Relaxed surfaces of Ca2HoTaO6 (P21/c)

Miller indices refer to the conventional cell with roughly a = 5.6 Å, b = 5.8 Å, c = 9.9 Å, beta = 124.6°. A slab's termination, or an adsorbate's site, needn't be the most stable one. Unless it was free, the lattice is the bulk crystal's, which may come from another functional.

A (001) slab (4 Ca, 2 Ho, 12 O and 2 Ta atoms), relaxed in r2SCAN with the first 10 atoms held:
20
Lattice="5.5751 0 0 0 5.8001 0 0 0 22.0089" pbc="T T F"
O 0.63 5.529 8.837
Ca 2.878 0.312 8.939
Ca 5.5 3.212 8.989
O 2.172 2.628 9.092
O 4.411 1.829 10.536
O 3.799 4.556 10.453
Ho 0.01 0 10.972
Ta 2.798 2.9 10.972
O 1.185 3.971 11.408
O 1.797 1.244 11.49
O 0.908 4.171 6.495
O 1.468 1.127 6.581
Ho 2.675 2.945 6.946
Ta 0.066 5.782 7.087
O 4.381 1.52 7.456
O 3.99 4.624 7.474
Ca 5.491 2.499 12.747
O 3.39 3.218 12.813
Ca 2.926 5.457 12.769
O 4.978 0.341 13.014

A (001) slab with CO added as an adsorbate (1 C, 4 Ca, 2 Ho, 13 O and 2 Ta atoms), relaxed in r2SCAN with the first 6 atoms held:
22
Lattice="5.5751 0 0 0 5.8001 0 0 0 22.0089" pbc="T T F"
O 4.978 0.341 6.495
O 3.39 3.218 6.696
Ca 2.926 5.457 6.74
Ca 5.491 2.499 6.762
O 1.797 1.244 8.018
O 1.185 3.971 8.1
Ta 2.788 2.896 8.529
Ho 0.026 5.767 8.51
O 4.442 1.88 8.98
O 3.747 4.623 9.014
O 2.192 2.664 10.484
O 0.7 5.536 10.64
Ca 2.958 0.303 10.677
Ca 5.453 3.154 10.679
O 4.471 1.518 12.1
O 4.066 4.598 12.075
Ta 0.154 5.782 12.431
Ho 2.704 2.943 12.568
O 1.606 1.061 12.949
O 0.959 4.134 13.022
C 4.742 5.721 14.675
O 4.227 5.516 15.655

A (001) slab with CO added as an adsorbate (1 C, 4 Ca, 2 Ho, 13 O and 2 Ta atoms), relaxed in r2SCAN with the first 6 atoms held:
22
Lattice="5.5751 0 0 0 5.8001 0 0 0 22.0089" pbc="T T F"
O 0.908 4.171 6.495
O 1.468 1.127 6.581
Ho 2.675 2.945 6.946
Ta 0.066 5.782 7.087
O 4.381 1.52 7.456
O 3.99 4.624 7.474
Ca 5.404 3.147 8.83
Ca 2.887 0.319 8.858
O 0.623 5.556 8.862
O 2.131 2.695 9.031
O 4.37 1.884 10.528
O 3.674 4.646 10.527
Ta 2.721 2.908 10.971
Ho 5.543 5.776 11.021
O 1.096 3.955 11.434
O 1.751 1.256 11.475
Ca 5.436 2.507 12.779
O 3.314 3.216 12.818
Ca 2.871 5.467 12.75
O 4.922 0.343 13.033
C 1.802 2.516 14.759
O 2.546 2.306 15.584

A (001) slab with CO added as an adsorbate (1 C, 4 Ca, 2 Ho, 13 O and 2 Ta atoms), relaxed in r2SCAN with the first 6 atoms held:
22
Lattice="5.5751 0 0 0 5.8001 0 0 0 22.0089" pbc="T T F"
O 0.908 4.171 6.495
O 1.468 1.127 6.581
Ho 2.675 2.945 6.946
Ta 0.066 5.782 7.087
O 4.381 1.52 7.456
O 3.99 4.624 7.474
Ca 5.401 3.143 8.83
Ca 2.899 0.322 8.859
O 0.628 5.563 8.872
O 2.124 2.693 9.029
O 4.334 1.793 10.447
O 3.759 4.596 10.457
Ho 5.55 0.013 10.943
Ta 2.785 2.902 10.99
O 1.727 1.279 11.524
O 1.178 4.025 11.459
O 3.459 3.216 12.761
Ca 2.683 5.375 12.911
Ca 0.083 2.699 13.054
O 4.835 0.373 13.161
C 0.338 0.206 13.951
O 0.648 4.797 14.189

A (001) slab with CO added as an adsorbate (1 C, 4 Ca, 2 Ho, 13 O and 2 Ta atoms), relaxed in r2SCAN with the first 6 atoms held:
22
Lattice="5.5751 0 0 0 5.8001 0 0 0 22.0089" pbc="T T F"
O 4.978 0.341 6.495
O 3.39 3.218 6.696
Ca 2.926 5.457 6.74
Ca 5.491 2.499 6.762
O 1.797 1.244 8.018
O 1.185 3.971 8.1
Ta 2.788 2.896 8.53
Ho 0.027 5.767 8.509
O 4.442 1.88 8.98
O 3.748 4.623 9.014
O 2.193 2.663 10.484
O 0.699 5.541 10.639
Ca 2.96 0.305 10.675
Ca 5.454 3.155 10.68
O 4.473 1.518 12.099
O 4.063 4.598 12.072
Ta 0.157 5.787 12.431
Ho 2.705 2.941 12.569
O 1.608 1.06 12.95
O 0.958 4.13 13.011
C 4.666 5.585 14.621
O 4.088 5.234 15.523

A (001) slab with CO added as an adsorbate (1 C, 4 Ca, 2 Ho, 13 O and 2 Ta atoms), relaxed in r2SCAN with the first 6 atoms held:
22
Lattice="5.5751 0 0 0 5.8001 0 0 0 22.0089" pbc="T T F"
O 4.978 0.341 6.495
O 3.39 3.218 6.696
Ca 2.926 5.457 6.74
Ca 5.491 2.499 6.762
O 1.797 1.244 8.018
O 1.185 3.971 8.1
Ta 2.786 2.902 8.542
Ho 0.026 5.764 8.493
O 4.442 1.871 8.989
O 3.751 4.627 9.009
O 2.207 2.68 10.485
O 0.733 5.514 10.624
Ca 2.975 0.337 10.675
Ca 5.455 3.126 10.679
O 4.085 4.609 12.049
O 4.476 1.505 12.129
Ta 0.17 5.769 12.376
Ho 2.714 2.975 12.631
O 1.583 1.097 12.898
O 0.951 4.171 13.083
C 4.383 2.793 14.786
O 5.169 2.54 15.548

A (001) slab (4 Ca, 2 Ho, 12 O and 2 Ta atoms), relaxed in r2SCAN with the first 6 atoms held:
20
Lattice="5.5751 0 0 0 5.8001 0 0 0 22.0089" pbc="T T F"
O 4.978 0.341 6.495
O 3.39 3.218 6.696
Ca 2.926 5.457 6.74
Ca 5.491 2.499 6.762
O 1.797 1.244 8.018
O 1.185 3.971 8.1
Ta 2.789 2.899 8.536
Ho 0.024 5.762 8.495
O 4.444 1.875 8.985
O 3.745 4.629 9.006
O 2.208 2.677 10.491
O 0.716 5.524 10.62
Ca 2.97 0.314 10.687
Ca 5.46 3.121 10.696
O 4.47 1.499 12.129
O 4.083 4.594 12.06
Ta 0.168 5.763 12.381
Ho 2.716 2.951 12.597
O 1.594 1.078 12.889
O 0.966 4.153 13.033

A (001) slab with H2O added as an adsorbate (4 Ca, 2 H, 2 Ho, 13 O and 2 Ta atoms), relaxed in r2SCAN with the first 6 atoms held:
23
Lattice="5.5751 0 0 0 5.8001 0 0 0 22.0089" pbc="T T F"
O 4.978 0.341 6.495
O 3.39 3.218 6.696
Ca 2.926 5.457 6.74
Ca 5.491 2.499 6.762
O 1.797 1.244 8.018
O 1.185 3.971 8.1
Ta 2.796 2.894 8.511
Ho 0.023 5.783 8.539
O 4.462 1.904 8.94
O 3.742 4.629 9
O 2.212 2.667 10.467
Ca 5.485 3.24 10.573
Ca 2.851 0.249 10.67
O 0.653 5.448 10.694
O 4.505 1.58 11.988
O 4.065 4.593 12.063
Ta 0.006 0.099 12.531
Ho 2.78 2.883 12.508
O 1.665 0.978 12.78
O 0.922 3.958 13.04
H 0.318 3.531 13.654
O 5.062 0.097 14.441
H 0.154 0.168 15.127

A (001) slab with H2O added as an adsorbate (4 Ca, 2 H, 2 Ho, 13 O and 2 Ta atoms), relaxed in r2SCAN with the first 6 atoms held:
23
Lattice="5.5751 0 0 0 5.8001 0 0 0 22.0089" pbc="T T F"
O 4.978 0.341 6.495
O 3.39 3.218 6.696
Ca 2.926 5.457 6.74
Ca 5.491 2.499 6.762
O 1.797 1.244 8.018
O 1.185 3.971 8.1
Ta 2.785 2.905 8.547
Ho 0.028 5.766 8.487
O 4.444 1.868 8.978
O 3.758 4.628 8.999
O 2.217 2.687 10.488
Ca 2.974 0.351 10.648
Ca 5.457 3.135 10.645
O 0.756 5.488 10.626
O 4.08 4.614 12.006
O 4.483 1.493 12.07
Ta 0.154 5.789 12.354
Ho 2.74 2.989 12.686
O 1.58 1.092 12.897
O 0.874 4.147 13.144
H 5.19 3.507 13.98
O 4.339 3.226 14.46
H 4.598 2.519 15.055

A (001) slab with H2O added as an adsorbate (4 Ca, 2 H, 2 Ho, 13 O and 2 Ta atoms), relaxed in r2SCAN with the first 6 atoms held:
23
Lattice="5.5751 0 0 0 5.8001 0 0 0 22.0089" pbc="T T F"
O 0.908 4.171 6.495
O 1.468 1.127 6.581
Ho 2.675 2.945 6.946
Ta 0.066 5.782 7.087
O 4.381 1.52 7.456
O 3.99 4.624 7.474
Ca 5.379 3.147 8.821
Ca 2.918 0.306 8.889
O 0.637 5.556 8.861
O 2.107 2.723 9.043
O 4.336 1.802 10.438
O 3.807 4.531 10.438
Ta 2.777 2.919 10.888
Ho 5.568 5.749 11.074
O 1.789 1.295 11.481
O 1.264 3.996 11.596
O 3.549 3.233 12.884
O 4.893 0.363 13.004
Ca 0.192 2.389 13.038
Ca 2.804 5.624 13.019
H 3.027 2.651 13.503
O 1.965 1.617 14.344
H 2.121 1.702 15.286

A (001) slab with H2O added as an adsorbate (4 Ca, 2 H, 2 Ho, 13 O and 2 Ta atoms), relaxed in r2SCAN with the first 6 atoms held:
23
Lattice="5.5751 0 0 0 5.8001 0 0 0 22.0089" pbc="T T F"
O 0.908 4.171 6.495
O 1.468 1.127 6.581
Ho 2.675 2.945 6.946
Ta 0.066 5.782 7.087
O 4.381 1.52 7.456
O 3.99 4.624 7.474
Ca 5.404 3.123 8.802
Ca 2.89 0.34 8.863
O 0.637 5.548 8.864
O 2.139 2.716 9.042
O 3.756 4.604 10.406
O 4.38 1.819 10.518
Ta 2.824 2.94 11.024
Ho 5.549 5.752 10.956
O 1.717 1.311 11.472
O 1.217 4.056 11.609
O 3.525 3.256 12.766
Ca 0.094 2.49 12.894
Ca 2.679 5.535 12.93
O 4.844 0.284 13.065
H 5.486 0.264 13.81
O 1.362 0.954 14.398
H 1.556 1.095 15.326

A (001) slab with H2O added as an adsorbate (4 Ca, 2 H, 2 Ho, 13 O and 2 Ta atoms), relaxed in r2SCAN with the first 6 atoms held:
23
Lattice="5.5751 0 0 0 5.8001 0 0 0 22.0089" pbc="T T F"
O 0.908 4.171 6.495
O 1.468 1.127 6.581
Ho 2.675 2.945 6.946
Ta 0.066 5.782 7.087
O 4.381 1.52 7.456
O 3.99 4.624 7.474
Ca 2.895 0.315 8.842
Ca 5.396 3.155 8.832
O 0.622 5.571 8.874
O 2.113 2.674 9.036
O 4.328 1.794 10.446
O 3.762 4.582 10.414
Ho 5.518 0.017 10.978
Ta 2.785 2.906 10.978
O 1.181 4.047 11.444
O 1.703 1.313 11.618
O 3.504 3.249 12.725
Ca 0.072 2.685 12.941
Ca 2.641 5.33 12.94
O 4.819 0.406 13.138
H 5.355 5.597 13.699
O 0.964 4.404 14.3
H 0.934 4.416 15.259

A (001) slab (4 Ca, 2 Ho, 12 O and 2 Ta atoms), relaxed in r2SCAN with the first 6 atoms held:
20
Lattice="5.5751 0 0 0 5.8001 0 0 0 22.0089" pbc="T T F"
O 0.908 4.171 6.495
O 1.468 1.127 6.581
Ho 2.675 2.945 6.946
Ta 0.066 5.782 7.087
O 4.381 1.52 7.456
O 3.99 4.624 7.474
Ca 5.409 3.144 8.823
Ca 2.883 0.321 8.856
O 0.622 5.557 8.862
O 2.135 2.696 9.027
O 4.383 1.898 10.541
O 3.666 4.66 10.526
Ta 2.724 2.912 10.979
Ho 5.543 5.771 11.016
O 1.092 3.957 11.438
O 1.748 1.258 11.466
Ca 5.416 2.506 12.737
Ca 2.875 5.471 12.748
O 3.313 3.218 12.807
O 4.932 0.347 13.033
